Relaxed structures from a DFT study of MoF6 adsorbed on Si-terminated hexagonal MoSi2(10-11)

They can include metastable forms and reference structures, such as a clean host or a free molecule. Learned potentials proposed many of the starting structures, and made any amorphous part.

A slab (F6Mo19Si42, net moment 1.7 μB), relaxed in rev-vdW-DF2 with the first 27 atoms held:
67
Lattice="10.3614 0 0 -1.1248 10.3002 0 0 0 25" pbc="T T F"
Si 4.466 0.665 6
Si 9.451 2.389 6.018
Si 7.545 4.098 6
Si 2.169 5.822 6.018
Si 0.262 7.532 6
Si 5.248 9.255 6.018
Si 1.502 1.751 6.596
Si 4.58 5.184 6.596
Si 7.659 8.617 6.596
Si 7.383 1.099 7.139
Mo 5.476 2.832 7.148
Si 0.1 4.532 7.139
Mo 8.555 6.265 7.148
Si 3.179 7.965 7.139
Mo 1.273 9.699 7.148
Mo 9.818 0.487 7.717
Mo 2.536 3.92 7.717
Mo 5.614 7.354 7.717
Si 3.408 1.566 8.296
Mo 8.417 3.292 8.287
Si 6.487 4.999 8.296
Mo 1.134 6.726 8.287
Si -0.796 8.433 8.296
Mo 4.213 10.159 8.287
Si 0.491 2.657 8.839
Si 3.57 6.09 8.839
Si 6.649 9.524 8.839
Si 1.388 0.371 9.383
Si 6.377 2.111 9.433
Si 4.464 3.802 9.377
Si 9.44 5.555 9.412
Si 7.54 7.237 9.37
Si 2.156 8.95 9.425
Si 8.763 1.463 10.063
Si 1.483 4.906 10.066
Si 4.569 8.347 10.082
Si 4.304 0.81 10.5
Mo 5.425 5.99 10.473
Mo 8.498 9.411 10.463
Mo 2.326 2.53 10.571
Si 7.343 4.26 10.61
Si 0.075 7.705 10.579
Mo 9.764 3.642 11.09
Mo 6.723 0.192 11.21
Mo 2.506 7.052 11.185
Mo 5.277 3.048 11.601
Mo 8.337 6.487 11.598
Mo 1.06 9.905 11.626
Si 0.252 1.26 11.794
Si 3.417 4.695 11.846
Si 6.466 8.127 11.822
Si 0.345 5.851 12.246
Si 3.478 9.246 12.238
Si 7.682 2.423 12.359
Si 3.588 1.477 12.739
Si 1.321 3.64 12.695
Si 6.301 5.168 12.829
Si 4.562 6.855 12.842
Si 9.39 8.585 12.82
Si 7.661 10.244 12.807
F 8.006 2.663 14.049
F 1.202 3.141 14.305
F 9.504 4.761 14.876
F 9.963 1.267 15.292
Mo 9.584 3.056 15.626
F 8.119 3.007 16.756
F 0.426 3.38 17.01

A slab (F6Mo19Si42, net moment 1.9 μB), relaxed in rev-vdW-DF2 with the first 27 atoms held:
67
Lattice="10.3614 0 0 -1.1248 10.3002 0 0 0 25" pbc="T T F"
Si 4.466 0.665 6
Si 9.451 2.389 6.018
Si 7.545 4.098 6
Si 2.169 5.822 6.018
Si 0.262 7.532 6
Si 5.248 9.255 6.018
Si 1.502 1.751 6.596
Si 4.58 5.184 6.596
Si 7.659 8.617 6.596
Si 7.383 1.099 7.139
Mo 5.476 2.832 7.148
Si 0.1 4.532 7.139
Mo 8.555 6.265 7.148
Si 3.179 7.965 7.139
Mo 1.273 9.699 7.148
Mo 9.818 0.487 7.717
Mo 2.536 3.92 7.717
Mo 5.614 7.354 7.717
Si 3.408 1.566 8.296
Mo 8.417 3.292 8.287
Si 6.487 4.999 8.296
Mo 1.134 6.726 8.287
Si -0.796 8.433 8.296
Mo 4.213 10.159 8.287
Si 0.491 2.657 8.839
Si 3.57 6.09 8.839
Si 6.649 9.524 8.839
Si 1.396 0.374 9.355
Si 6.339 2.12 9.422
Si 4.461 3.805 9.387
Si 9.439 5.54 9.421
Si 7.545 7.234 9.369
Si 2.169 8.967 9.422
Si 8.728 1.477 10.018
Si 1.482 4.912 10.08
Si 4.564 8.343 10.091
Mo 2.351 2.547 10.514
Mo 5.427 5.989 10.464
Mo 8.506 9.43 10.483
Si 7.338 4.266 10.586
Si 0.069 7.685 10.577
Si 4.248 0.841 10.677
Mo 6.726 0.195 11.1
Mo 9.769 3.641 11.131
Mo 2.505 7.054 11.208
Mo 5.321 3.075 11.625
Mo 8.332 6.498 11.609
Mo 0.988 9.895 11.595
Si 0.16 1.275 11.755
Si 3.369 4.671 11.81
Si 6.449 8.15 11.835
Si 7.721 2.365 12.21
Si 0.361 5.833 12.258
Si 3.374 9.27 12.307
Si 8.723 -0.001 12.845
Si 1.388 3.475 12.825
Si 6.335 5.203 12.829
Si 4.55 6.813 12.809
Si 9.338 8.577 12.829
Si 2.104 1.301 13.299
F 4.588 2.155 13.543
F 3.797 9.706 13.936
F 2.662 1.167 14.924
F 6.739 1.326 15.213
Mo 4.866 1.185 15.277
F 4.767 2.777 16.243
F 3.341 10.149 16.489

A slab (F6Mo19Si42, net moment 1.9 μB), relaxed in rev-vdW-DF2 with the first 27 atoms held:
67
Lattice="10.3614 0 0 -1.1248 10.3002 0 0 0 25" pbc="T T F"
Si 4.466 0.665 6
Si 9.451 2.389 6.018
Si 7.545 4.098 6
Si 2.169 5.822 6.018
Si 0.262 7.532 6
Si 5.248 9.255 6.018
Si 1.502 1.751 6.596
Si 4.58 5.184 6.596
Si 7.659 8.617 6.596
Si 7.383 1.099 7.139
Mo 5.476 2.832 7.148
Si 0.1 4.532 7.139
Mo 8.555 6.265 7.148
Si 3.179 7.965 7.139
Mo 1.273 9.699 7.148
Mo 9.818 0.487 7.717
Mo 2.536 3.92 7.717
Mo 5.614 7.354 7.717
Si 3.408 1.566 8.296
Mo 8.417 3.292 8.287
Si 6.487 4.999 8.296
Mo 1.134 6.726 8.287
Si -0.796 8.433 8.296
Mo 4.213 10.159 8.287
Si 0.491 2.657 8.839
Si 3.57 6.09 8.839
Si 6.649 9.524 8.839
Si 1.396 0.374 9.355
Si 6.34 2.12 9.422
Si 4.461 3.805 9.387
Si 9.439 5.54 9.421
Si 7.545 7.234 9.369
Si 2.168 8.967 9.422
Si 8.728 1.477 10.018
Si 1.482 4.911 10.08
Si 4.564 8.343 10.091
Mo 2.351 2.547 10.514
Mo 5.427 5.989 10.463
Mo 8.506 9.43 10.483
Si 7.338 4.266 10.586
Si 0.069 7.685 10.578
Si 4.248 0.841 10.677
Mo 6.726 0.195 11.1
Mo 9.768 3.641 11.131
Mo 2.505 7.054 11.208
Mo 5.321 3.074 11.626
Mo 8.333 6.498 11.609
Mo 0.988 9.896 11.595
Si 0.162 1.275 11.754
Si 3.369 4.67 11.81
Si 6.449 8.15 11.835
Si 7.721 2.365 12.211
Si 0.361 5.833 12.258
Si 3.374 9.27 12.306
Si 8.723 0 12.845
Si 1.387 3.475 12.825
Si 6.336 5.203 12.829
Si 4.55 6.812 12.809
Si 9.337 8.577 12.829
Si 2.106 1.3 13.302
F 4.587 2.157 13.542
F 3.8 9.706 13.933
F 2.665 1.165 14.925
F 6.745 1.332 15.199
Mo 4.871 1.183 15.274
F 4.773 2.772 16.247
F 3.352 10.147 16.487

A slab (F6Mo19Si42, net moment 1.6 μB), relaxed in rev-vdW-DF2 with the first 27 atoms held:
67
Lattice="10.3614 0 0 -1.1248 10.3002 0 0 0 25" pbc="T T F"
Si 4.466 0.665 6
Si 9.451 2.389 6.018
Si 7.545 4.098 6
Si 2.169 5.822 6.018
Si 0.262 7.532 6
Si 5.248 9.255 6.018
Si 1.502 1.751 6.596
Si 4.58 5.184 6.596
Si 7.659 8.617 6.596
Si 7.383 1.099 7.139
Mo 5.476 2.832 7.148
Si 0.1 4.532 7.139
Mo 8.555 6.265 7.148
Si 3.179 7.965 7.139
Mo 1.273 9.699 7.148
Mo 9.818 0.487 7.717
Mo 2.536 3.92 7.717
Mo 5.614 7.354 7.717
Si 3.408 1.566 8.296
Mo 8.417 3.292 8.287
Si 6.487 4.999 8.296
Mo 1.134 6.726 8.287
Si -0.796 8.433 8.296
Mo 4.213 10.159 8.287
Si 0.491 2.657 8.839
Si 3.57 6.09 8.839
Si 6.649 9.524 8.839
Si 1.386 0.372 9.367
Si 6.356 2.082 9.423
Si 4.466 3.8 9.385
Si 9.457 5.545 9.425
Si 7.544 7.236 9.375
Si 2.166 8.983 9.428
Si 8.773 1.474 10.076
Si 1.486 4.912 10.072
Si 4.572 8.332 10.059
Mo 2.343 2.554 10.471
Si 7.383 4.231 10.497
Mo 5.418 5.954 10.545
Mo 8.498 9.423 10.477
Si 4.277 0.822 10.617
Si 0.061 7.717 10.573
Mo 6.718 0.19 11.16
Mo 9.794 3.627 11.184
Mo 2.47 7.078 11.162
Mo 5.265 3.032 11.63
Mo 8.359 6.479 11.61
Mo 1.048 9.926 11.583
Si 0.308 1.272 11.818
Si 3.352 4.678 11.811
Si 6.504 8.157 11.853
Si 7.693 2.365 12.229
Si 0.389 5.861 12.226
Si 3.409 9.303 12.382
Si 4.487 7.015 12.633
Si 6.661 4.913 12.724
Si 3.177 1.726 12.817
Si 1.488 3.442 12.841
Si 9.413 8.601 12.843
Si 8.799 0.008 12.853
F 3.615 9.594 14.098
F 4.531 6.542 14.27
F 2.312 7.583 15.209
F 5.728 8.62 15.331
Mo 3.973 8.193 15.781
F 3.513 9.563 16.939
F 4.297 6.982 17.155
